Relaxed surfaces of BaMn2V2O8 (I41/acd)

Miller indices refer to the conventional cell with roughly a = 12.6 Å, c = 8.6 Å. A slab's termination, or an adsorbate's site, needn't be the most stable one. Unless it was free, the lattice is the bulk crystal's, which may come from another functional.

A (101) slab with O added as an adsorbate (8 Ba, 16 Mn, 65 O and 16 V atoms, net moment 2 μB), relaxed in r2SCAN+U with the first 30 atoms held:
105
Lattice="9.9124 0 0 1.8877 9.7309 0 0 0 30.5685" pbc="T T F"
O 9.71 1.087 6.85
O 1.365 5.413 7.321
Mn 10.245 7.272 7.344
O 8.985 8.862 7.278
Ba 9.291 3.437 7.967
O 4.114 4.834 8.102
O 6.531 6.724 8.085
O 2.046 0.241 8.169
V 0.336 0.297 8.19
O 6.79 1.821 8.408
O 1.717 8.333 8.424
V 6.478 0.083 8.538
V 2.455 4.851 8.546
Mn 5.598 3.533 8.557
O 6.684 9.688 8.707
O 9.19 6.378 8.878
O 2.008 3.216 8.994
Mn 3.423 1.411 9.104
O 7.211 4.448 9.338
V 7.502 6.17 9.272
O 9.756 1.33 9.496
Ba 4.457 7.665 9.467
O 2.271 5.926 9.855
O 9.094 9.216 10.029
Mn 10.675 7.471 10.137
O 4.706 2.719 10.221
O 7.016 6.999 10.735
Mn 1.172 2.29 10.808
O 2.633 0.666 10.877
O 9.584 3.788 10.928
Ba 7.439 2.021 11.292
O 4.628 5.215 11.569
O 1.978 8.399 11.567
V 4.304 3.557 11.711
O 9.745 6.488 11.8
Mn 8.377 8.274 11.852
O 2.627 3.373 12.097
O 5.048 0.061 12.214
V 9.293 4.863 12.227
O 4.82 8.035 12.295
V 5.24 9.686 12.282
O 10.117 1.373 12.476
O 7.613 4.716 12.64
Mn 6.146 6.387 12.554
V 11.465 9.488 12.812
O 5.319 2.942 12.928
O 9.76 9.529 12.87
Ba 2.482 6.17 13.109
O 10.296 4.382 13.518
O 2.852 0.798 13.718
Mn 1.533 2.607 13.762
O 7.651 7.479 13.761
Mn 6.497 4.023 14.347
O 5.163 5.79 14.331
O 2.243 8.866 14.275
O 7.657 2.26 14.541
Ba 5.559 0.485 14.898
O 2.716 3.629 15.229
O 10.03 6.842 15.163
V 8.329 6.88 15.241
O 0.426 1.879 15.409
Mn 1.892 0.206 15.489
O 7.798 5.264 15.605
V 8.658 1.76 15.826
O 2.941 6.527 15.812
V 4.643 6.617 15.771
O 5.066 8.266 15.752
O 5.388 3.227 16.034
O 8.187 0.137 16.239
Mn 11.432 8.081 16.156
O 3.424 1.336 16.502
V 3.721 3.005 16.451
O 7.914 7.99 16.475
Ba 10.509 4.604 16.729
O 8.396 2.828 17.127
O 5.352 5.906 17.178
Mn 6.887 4.311 17.305
O 2.877 9.346 17.283
Mn 9.156 8.93 17.903
O 3.296 3.802 17.972
O 10.73 7.21 17.976
O 5.787 0.755 18.197
Ba 5.524 8.696 18.524
O 1.019 2.225 18.568
O 8.231 5.282 18.591
V 0.584 0.487 18.732
Mn 4.6 5.189 18.985
O 6.045 3.449 19.095
O 8.824 0.339 19.188
O 3.228 6.682 19.299
O 1.234 4.806 19.433
V 1.551 6.57 19.435
V 5.567 1.823 19.511
Mn 2.286 3.095 19.635
O 8.215 8.044 19.593
O 6.002 6.397 19.849
O 3.868 1.883 19.851
V 7.711 6.345 19.857
O 3.436 9.63 19.889
Ba 8.845 3.256 20.275
O 6.627 1.215 20.741
O 10.834 7.494 20.704
Mn 9.592 9.125 20.677
O 1.706 2.921 21.16
O 8.244 5.603 21.227

A (101) slab with O added as an adsorbate (8 Ba, 16 Mn, 65 O and 16 V atoms, net moment 2 μB), relaxed in r2SCAN+U with the first 30 atoms held:
105
Lattice="9.9124 0 0 1.8877 9.7309 0 0 0 30.5685" pbc="T T F"
O 9.71 1.087 6.85
O 1.365 5.413 7.321
Mn 10.245 7.272 7.344
O 8.985 8.862 7.278
Ba 9.291 3.437 7.967
O 4.114 4.834 8.102
O 6.531 6.724 8.085
O 2.046 0.241 8.169
V 0.336 0.297 8.19
O 6.79 1.821 8.408
O 1.717 8.333 8.424
V 6.478 0.083 8.538
V 2.455 4.851 8.546
Mn 5.598 3.533 8.557
O 6.684 9.688 8.707
O 9.19 6.378 8.878
O 2.008 3.216 8.994
Mn 3.423 1.411 9.104
O 7.211 4.448 9.338
V 7.502 6.17 9.272
O 9.756 1.33 9.496
Ba 4.457 7.665 9.467
O 2.271 5.926 9.855
O 9.094 9.216 10.029
Mn 10.675 7.471 10.137
O 4.706 2.719 10.221
O 7.016 6.999 10.735
Mn 1.172 2.29 10.808
O 2.633 0.666 10.877
O 9.584 3.788 10.928
Ba 7.44 2.012 11.304
O 4.623 5.218 11.571
O 1.988 8.388 11.567
V 4.294 3.559 11.705
O 9.742 6.491 11.8
Mn 8.378 8.269 11.854
O 2.617 3.373 12.095
O 5.051 0.052 12.224
V 9.288 4.865 12.223
O 4.823 8.034 12.297
V 5.24 9.685 12.283
O 10.118 1.362 12.475
Mn 6.143 6.385 12.544
O 7.608 4.722 12.646
V 11.472 9.476 12.81
O 5.304 2.939 12.92
O 9.766 9.508 12.864
Ba 2.48 6.162 13.139
O 10.286 4.385 13.513
O 2.845 0.792 13.718
Mn 1.523 2.611 13.764
O 7.663 7.448 13.785
Mn 6.477 4.008 14.328
O 5.169 5.803 14.326
O 2.246 8.848 14.275
O 7.65 2.248 14.469
Ba 5.549 0.464 14.92
O 2.703 3.642 15.217
O 10.029 6.809 15.176
V 8.335 6.852 15.264
O 0.392 1.901 15.394
Mn 1.901 0.204 15.49
O 7.754 5.221 15.669
V 8.624 1.786 15.782
O 2.989 6.534 15.845
V 4.685 6.609 15.785
O 5.108 8.254 15.774
O 5.383 3.219 15.988
O 8.17 0.165 16.197
Mn 11.45 8.086 16.165
V 3.721 3.017 16.429
O 3.422 1.349 16.491
O 7.95 7.974 16.474
Ba 10.526 4.593 16.822
O 8.29 2.894 17.057
O 5.443 5.834 17.159
O 2.884 9.373 17.245
Mn 6.93 4.356 17.285
Mn 9.193 8.948 17.904
O 3.317 3.815 17.953
O 10.744 7.247 17.959
O 5.812 0.761 18.155
O 0.887 2.269 18.493
O 8.264 5.32 18.571
Ba 5.492 8.76 18.614
V 0.557 0.56 18.674
O 6.104 3.529 18.903
Mn 4.614 5.229 18.971
O 8.794 0.33 19.108
O 3.299 6.774 19.238
V 5.669 1.88 19.43
V 1.614 6.656 19.423
O 1.293 4.927 19.463
Mn 2.351 3.12 19.622
O 8.234 8.083 19.596
O 6.032 6.426 19.846
V 7.742 6.38 19.846
O 1.543 0.019 19.851
O 4.023 1.931 19.876
Ba 8.975 3.293 20.397
Mn 9.642 9.17 20.65
O 6.733 1.317 20.669
O 10.904 7.576 20.701
O 1.541 2.828 21.09
O 8.281 5.665 21.226

A (101) slab with O added as an adsorbate (8 Ba, 16 Mn, 65 O and 16 V atoms, net moment 2 μB), relaxed in r2SCAN+U with the first 30 atoms held:
105
Lattice="9.9124 0 0 1.8877 9.7309 0 0 0 30.5685" pbc="T T F"
O 9.71 1.087 6.85
O 1.365 5.413 7.321
Mn 10.245 7.272 7.344
O 8.985 8.862 7.278
Ba 9.291 3.437 7.967
O 4.114 4.834 8.102
O 6.531 6.724 8.085
O 2.046 0.241 8.169
V 0.336 0.297 8.19
O 6.79 1.821 8.408
O 1.717 8.333 8.424
V 6.478 0.083 8.538
V 2.455 4.851 8.546
Mn 5.598 3.533 8.557
O 6.684 9.688 8.707
O 9.19 6.378 8.878
O 2.008 3.216 8.994
Mn 3.423 1.411 9.104
O 7.211 4.448 9.338
V 7.502 6.17 9.272
O 9.756 1.33 9.496
Ba 4.457 7.665 9.467
O 2.271 5.926 9.855
O 9.094 9.216 10.029
Mn 10.675 7.471 10.137
O 4.706 2.719 10.221
O 7.016 6.999 10.735
Mn 1.172 2.29 10.808
O 2.633 0.666 10.877
O 9.584 3.788 10.928
Ba 7.439 2.02 11.303
O 4.627 5.218 11.57
O 1.994 8.394 11.553
V 4.303 3.559 11.709
O 9.746 6.489 11.8
Mn 8.378 8.268 11.849
O 2.625 3.376 12.101
O 5.051 0.059 12.213
V 9.293 4.863 12.226
O 4.825 8.037 12.3
V 5.242 9.687 12.282
O 10.123 1.368 12.47
O 7.613 4.716 12.645
Mn 6.146 6.382 12.555
V 11.476 9.482 12.796
O 5.31 2.946 12.93
O 9.771 9.513 12.857
Ba 2.482 6.169 13.113
O 10.298 4.384 13.515
O 2.862 0.801 13.721
Mn 1.541 2.617 13.767
O 7.653 7.465 13.762
O 5.162 5.787 14.339
O 2.256 8.855 14.259
Mn 6.493 4.019 14.358
O 7.644 2.245 14.483
Ba 5.544 0.477 14.892
O 10.026 6.826 15.172
V 8.326 6.86 15.241
O 2.708 3.622 15.275
O 0.415 1.885 15.381
Mn 1.895 0.212 15.484
O 7.791 5.253 15.622
V 8.643 1.758 15.776
O 2.944 6.524 15.823
V 4.645 6.609 15.783
O 5.063 8.259 15.762
O 5.387 3.217 16.047
Mn 11.441 8.088 16.118
O 8.176 0.13 16.197
O 3.427 1.324 16.527
V 3.727 2.996 16.484
O 7.898 7.969 16.477
Ba 10.489 4.575 16.794
O 8.352 2.824 17.061
O 5.349 5.894 17.195
O 2.851 9.378 17.257
Mn 6.881 4.295 17.355
Mn 9.145 8.914 17.829
O 10.714 7.264 17.946
O 3.331 3.775 18.022
O 5.816 0.721 18.156
O 0.89 2.242 18.529
Ba 5.492 8.713 18.53
V 0.565 0.54 18.702
O 8.221 5.283 18.654
Mn 4.577 5.203 18.997
O 6.06 3.385 19.144
O 8.782 0.316 19.197
O 3.221 6.754 19.268
V 1.543 6.671 19.406
V 5.639 1.741 19.509
O 1.204 4.994 19.473
Mn 2.342 3.015 19.684
O 8.229 8.066 19.664
O 3.454 9.701 19.839
O 3.999 1.734 19.915
V 7.697 6.337 19.913
O 5.989 6.398 19.878
Ba 8.992 3.265 20.477
Mn 9.607 9.13 20.502
O 6.724 1 20.731
O 10.754 7.693 20.675
O 1.465 2.781 21.121
O 8.21 5.628 21.298

A (101) slab with O added as an adsorbate (8 Ba, 16 Mn, 65 O and 16 V atoms), relaxed in r2SCAN+U with the first 30 atoms held:
105
Lattice="9.9124 0 0 1.8877 9.7309 0 0 0 30.5685" pbc="T T F"
O 9.71 1.087 6.85
O 1.365 5.413 7.321
Mn 10.245 7.272 7.344
O 8.985 8.862 7.278
Ba 9.291 3.437 7.967
O 4.114 4.834 8.102
O 6.531 6.724 8.085
O 2.046 0.241 8.169
V 0.336 0.297 8.19
O 6.79 1.821 8.408
O 1.717 8.333 8.424
V 6.478 0.083 8.538
V 2.455 4.851 8.546
Mn 5.598 3.533 8.557
O 6.684 9.688 8.707
O 9.19 6.378 8.878
O 2.008 3.216 8.994
Mn 3.423 1.411 9.104
O 7.211 4.448 9.338
V 7.502 6.17 9.272
O 9.756 1.33 9.496
Ba 4.457 7.665 9.467
O 2.271 5.926 9.855
O 9.094 9.216 10.029
Mn 10.675 7.471 10.137
O 4.706 2.719 10.221
O 7.016 6.999 10.735
Mn 1.172 2.29 10.808
O 2.633 0.666 10.877
O 9.584 3.788 10.928
Ba 7.438 2.017 11.304
O 1.996 8.393 11.549
O 4.624 5.22 11.564
V 4.3 3.562 11.707
O 9.748 6.487 11.8
Mn 8.376 8.271 11.851
O 2.625 3.376 12.108
O 5.048 0.063 12.219
V 9.293 4.862 12.226
O 4.826 8.043 12.304
V 5.24 9.693 12.287
O 10.126 1.367 12.471
O 7.612 4.717 12.638
Mn 6.148 6.386 12.55
V 11.476 9.48 12.794
O 5.308 2.949 12.925
O 9.772 9.512 12.851
Ba 2.476 6.173 13.107
O 10.296 4.378 13.515
O 2.86 0.804 13.733
Mn 1.533 2.612 13.774
O 7.657 7.472 13.765
Mn 6.496 4.014 14.337
O 5.169 5.785 14.325
O 2.248 8.848 14.255
O 7.63 2.234 14.478
Ba 5.53 0.459 14.912
O 10.033 6.808 15.165
V 8.334 6.858 15.24
O 2.698 3.626 15.312
O 0.401 1.877 15.384
Mn 1.886 0.2 15.486
O 7.792 5.244 15.606
V 8.626 1.735 15.77
O 2.958 6.527 15.796
V 4.653 6.607 15.769
O 5.083 8.258 15.773
O 5.364 3.195 16.023
Mn 11.426 8.062 16.135
O 8.154 0.112 16.178
V 3.724 3.011 16.51
O 7.922 7.958 16.483
O 3.403 1.352 16.565
Ba 10.448 4.553 16.804
O 8.317 2.794 17.062
O 5.343 5.847 17.165
O 2.846 9.336 17.229
Mn 6.883 4.284 17.298
Mn 9.148 8.926 17.885
O 10.775 7.172 17.961
O 3.369 3.844 18.085
O 5.792 0.752 18.192
O 0.883 2.186 18.539
O 8.227 5.225 18.618
Ba 5.464 8.694 18.557
V 0.514 0.479 18.681
Mn 4.618 5.096 18.979
O 8.742 0.247 19.106
O 5.88 3.547 19.075
O 3.353 6.478 19.238
V 1.599 6.547 19.414
V 5.589 1.811 19.514
O 1.168 4.887 19.481
O 8.15 7.972 19.597
Mn 2.294 3.001 19.718
O 5.897 6.237 19.793
V 7.657 6.276 19.846
O 3.369 9.584 19.83
O 3.957 1.732 19.943
Ba 8.964 3.206 20.478
Mn 9.593 9.071 20.642
O 6.686 1.228 20.715
O 10.896 7.486 20.678
O 1.414 2.714 21.143
O 8.181 5.621 21.248

A (101) slab with O2H added as an adsorbate (8 Ba, 1 H, 16 Mn, 66 O and 16 V atoms, net moment 1 μB), relaxed in r2SCAN+U with the first 30 atoms held:
107
Lattice="9.9124 0 0 1.8877 9.7309 0 0 0 30.5685" pbc="T T F"
O 9.71 1.087 6.85
O 1.365 5.413 7.321
Mn 10.245 7.272 7.344
O 8.985 8.862 7.278
Ba 9.291 3.437 7.967
O 4.114 4.834 8.102
O 6.531 6.724 8.085
O 2.046 0.241 8.169
V 0.336 0.297 8.19
O 6.79 1.821 8.408
O 1.717 8.333 8.424
V 6.478 0.083 8.538
V 2.455 4.851 8.546
Mn 5.598 3.533 8.557
O 6.684 9.688 8.707
O 9.19 6.378 8.878
O 2.008 3.216 8.994
Mn 3.423 1.411 9.104
O 7.211 4.448 9.338
V 7.502 6.17 9.272
O 9.756 1.33 9.496
Ba 4.457 7.665 9.467
O 2.271 5.926 9.855
O 9.094 9.216 10.029
Mn 10.675 7.471 10.137
O 4.706 2.719 10.221
O 7.016 6.999 10.735
Mn 1.172 2.29 10.808
O 2.633 0.666 10.877
O 9.584 3.788 10.928
Ba 7.437 2.019 11.296
O 4.625 5.214 11.573
O 1.982 8.394 11.566
V 4.3 3.556 11.711
O 9.745 6.487 11.8
Mn 8.375 8.272 11.85
O 2.624 3.37 12.104
O 5.047 0.059 12.218
V 9.29 4.862 12.225
O 4.821 8.036 12.299
V 5.238 9.687 12.285
O 10.117 1.368 12.476
O 7.609 4.713 12.636
Mn 6.145 6.386 12.556
V 11.466 9.482 12.81
O 5.314 2.94 12.927
O 9.761 9.521 12.866
Ba 2.475 6.169 13.121
O 10.291 4.379 13.517
O 2.85 0.796 13.724
Mn 1.52 2.603 13.766
O 7.659 7.473 13.761
Mn 6.497 4.014 14.338
O 5.165 5.784 14.338
O 2.24 8.855 14.274
O 7.644 2.245 14.528
Ba 5.557 0.456 14.908
O 10.04 6.821 15.171
V 8.338 6.863 15.238
O 2.7 3.622 15.254
O 0.414 1.88 15.411
Mn 1.883 0.19 15.487
O 7.797 5.248 15.596
V 8.644 1.751 15.818
O 2.949 6.521 15.82
V 4.649 6.608 15.782
O 5.074 8.256 15.766
O 5.371 3.213 16.026
O 8.181 0.127 16.227
Mn 11.437 8.072 16.166
O 3.419 1.327 16.509
V 3.715 2.989 16.455
O 7.923 7.963 16.476
Ba 10.48 4.602 16.786
O 8.357 2.82 17.116
O 5.348 5.883 17.191
Mn 6.867 4.311 17.291
O 2.882 9.344 17.277
Mn 9.163 8.899 17.909
O 3.299 3.771 18.011
O 10.731 7.204 17.987
O 5.799 0.714 18.194
O 0.88 2.208 18.616
O 8.216 5.28 18.573
Ba 5.486 8.684 18.575
V 0.546 0.481 18.726
Mn 4.623 5.187 19.018
O 6.048 3.419 19.092
O 8.782 0.286 19.16
O 3.26 6.683 19.304
V 5.606 1.778 19.513
O 1.231 4.868 19.543
V 1.572 6.593 19.455
Mn 2.39 3.053 19.587
O 8.234 8.018 19.624
O 3.935 1.788 19.905
V 7.728 6.325 19.869
O 6.017 6.385 19.891
O 3.407 9.651 19.901
Ba 8.751 3.187 20.184
O 6.683 1.202 20.743
Mn 9.617 9.101 20.698
O 10.881 7.503 20.753
O 1.572 2.74 21.224
O 8.281 5.556 21.217
H 1.857 4.532 21.776
O 2.388 3.72 21.867

A (101) slab with O2H added as an adsorbate (8 Ba, 1 H, 16 Mn, 66 O and 16 V atoms, net moment 1 μB), relaxed in r2SCAN+U with the first 30 atoms held:
107
Lattice="9.9124 0 0 1.8877 9.7309 0 0 0 30.5685" pbc="T T F"
O 9.71 1.087 6.85
O 1.365 5.413 7.321
Mn 10.245 7.272 7.344
O 8.985 8.862 7.278
Ba 9.291 3.437 7.967
O 4.114 4.834 8.102
O 6.531 6.724 8.085
O 2.046 0.241 8.169
V 0.336 0.297 8.19
O 6.79 1.821 8.408
O 1.717 8.333 8.424
V 6.478 0.083 8.538
V 2.455 4.851 8.546
Mn 5.598 3.533 8.557
O 6.684 9.688 8.707
O 9.19 6.378 8.878
O 2.008 3.216 8.994
Mn 3.423 1.411 9.104
O 7.211 4.448 9.338
V 7.502 6.17 9.272
O 9.756 1.33 9.496
Ba 4.457 7.665 9.467
O 2.271 5.926 9.855
O 9.094 9.216 10.029
Mn 10.675 7.471 10.137
O 4.706 2.719 10.221
O 7.016 6.999 10.735
Mn 1.172 2.29 10.808
O 2.633 0.666 10.877
O 9.584 3.788 10.928
Ba 7.439 2.02 11.296
O 4.627 5.217 11.568
O 1.985 8.395 11.562
V 4.303 3.559 11.71
O 9.746 6.489 11.8
Mn 8.378 8.27 11.85
O 2.626 3.375 12.102
O 5.051 0.061 12.211
V 9.293 4.864 12.226
O 4.824 8.038 12.299
V 5.242 9.688 12.282
O 10.12 1.368 12.474
O 7.613 4.719 12.64
Mn 6.148 6.387 12.555
V 11.469 9.484 12.806
O 5.316 2.945 12.927
O 9.763 9.521 12.863
Ba 2.478 6.171 13.113
O 10.296 4.384 13.517
O 2.858 0.802 13.719
Mn 1.529 2.611 13.763
O 7.658 7.48 13.767
Mn 6.503 4.021 14.347
O 5.162 5.784 14.329
O 2.242 8.857 14.27
O 7.653 2.251 14.507
Ba 5.568 0.471 14.885
O 10.033 6.83 15.178
V 8.332 6.877 15.249
O 2.715 3.622 15.254
O 0.423 1.884 15.398
Mn 1.889 0.2 15.475
O 7.793 5.264 15.608
V 8.651 1.758 15.8
O 2.947 6.522 15.815
V 4.646 6.609 15.771
O 5.068 8.258 15.752
O 5.384 3.216 16.03
O 8.177 0.137 16.218
Mn 11.433 8.076 16.16
O 3.429 1.328 16.507
V 3.729 2.991 16.457
O 7.919 7.988 16.484
Ba 10.487 4.6 16.785
O 8.365 2.828 17.088
O 5.358 5.893 17.178
Mn 6.895 4.316 17.32
O 2.872 9.369 17.264
Mn 9.168 8.941 17.907
O 3.322 3.787 18.008
O 10.756 7.204 17.986
O 5.778 0.762 18.227
Ba 5.529 8.682 18.512
O 0.894 2.204 18.611
O 8.261 5.28 18.592
V 0.567 0.497 18.716
Mn 4.637 5.213 19.005
O 6.057 3.45 19.112
O 8.81 0.288 19.154
O 3.285 6.726 19.279
V 1.606 6.604 19.447
V 5.592 1.826 19.545
O 1.305 4.852 19.499
Mn 2.396 3.147 19.605
O 8.25 8.048 19.6
O 3.902 1.889 19.946
O 6.039 6.404 19.861
V 7.751 6.351 19.859
O 3.481 9.651 19.881
Ba 8.85 3.23 20.332
O 10.9 7.529 20.723
Mn 9.626 9.125 20.694
O 6.667 1.22 20.759
H 1.446 0.997 21.182
O 8.285 5.628 21.235
O 1.589 2.942 21.293
O 0.925 1.718 21.624

A (101) slab (8 Ba, 16 Mn, 64 O and 16 V atoms), relaxed in r2SCAN+U with the first 30 atoms held:
104
Lattice="9.9124 0 0 1.8877 9.7309 0 0 0 30.5685" pbc="T T F"
O 9.71 1.087 6.85
O 1.365 5.413 7.321
Mn 10.245 7.272 7.344
O 8.985 8.862 7.278
Ba 9.291 3.437 7.967
O 4.114 4.834 8.102
O 6.531 6.724 8.085
O 2.046 0.241 8.169
V 0.336 0.297 8.19
O 6.79 1.821 8.408
O 1.717 8.333 8.424
V 6.478 0.083 8.538
V 2.455 4.851 8.546
Mn 5.598 3.533 8.557
O 6.684 9.688 8.707
O 9.19 6.378 8.878
O 2.008 3.216 8.994
Mn 3.423 1.411 9.104
O 7.211 4.448 9.338
V 7.502 6.17 9.272
O 9.756 1.33 9.496
Ba 4.457 7.665 9.467
O 2.271 5.926 9.855
O 9.094 9.216 10.029
Mn 10.675 7.471 10.137
O 4.706 2.719 10.221
O 7.016 6.999 10.735
Mn 1.172 2.29 10.808
O 2.633 0.666 10.877
O 9.584 3.788 10.928
Ba 7.437 2.015 11.292
O 4.619 5.215 11.579
O 1.971 8.39 11.589
V 4.296 3.556 11.71
O 9.741 6.49 11.797
Mn 8.374 8.277 11.852
O 2.618 3.368 12.091
O 5.04 0.058 12.23
V 9.284 4.866 12.219
O 4.815 8.036 12.299
V 5.231 9.688 12.29
O 10.105 1.37 12.48
Mn 6.142 6.392 12.55
O 7.6 4.715 12.622
V 11.457 9.484 12.829
O 5.313 2.939 12.924
O 9.752 9.525 12.877
Ba 2.472 6.161 13.144
O 10.272 4.382 13.517
O 2.832 0.796 13.723
Mn 1.499 2.6 13.751
O 7.676 7.472 13.763
Mn 6.516 4.018 14.316
O 5.181 5.82 14.342
O 2.225 8.877 14.303
O 7.656 2.237 14.55
Ba 5.543 0.457 14.919
O 2.703 3.677 15.142
O 10.061 6.825 15.19
V 8.356 6.866 15.238
O 0.415 1.903 15.444
Mn 1.873 0.224 15.516
O 7.82 5.249 15.587
V 8.644 1.753 15.849
O 2.972 6.559 15.833
V 4.67 6.659 15.775
O 5.086 8.31 15.766
O 5.398 3.248 15.975
Mn 11.44 8.072 16.215
O 8.186 0.129 16.27
V 3.72 3.06 16.357
O 3.397 1.4 16.486
O 7.93 7.96 16.478
Ba 10.492 4.604 16.774
O 8.345 2.831 17.139
O 5.378 5.948 17.187
Mn 6.844 4.327 17.261
O 2.886 9.349 17.33
O 3.309 3.897 17.845
Mn 9.139 8.881 17.929
O 10.723 7.131 18.038
O 5.742 0.692 18.214
O 8.172 5.288 18.569
Ba 5.448 8.685 18.594
O 0.805 2.169 18.73
V 0.514 0.447 18.794
Mn 4.591 5.207 18.962
O 6.009 3.402 19.074
O 8.739 0.238 19.189
O 3.219 6.659 19.363
V 5.561 1.768 19.523
Mn 2.418 3.085 19.51
V 1.536 6.534 19.53
O 8.187 8.016 19.642
O 1.224 4.796 19.659
V 7.679 6.321 19.874
O 5.97 6.378 19.894
O 3.903 1.787 19.968
O 3.374 9.622 19.98
Ba 8.639 3.182 20.099
O 6.652 1.205 20.747
Mn 9.571 9.077 20.723
O 10.828 7.486 20.789
O 8.216 5.531 21.215
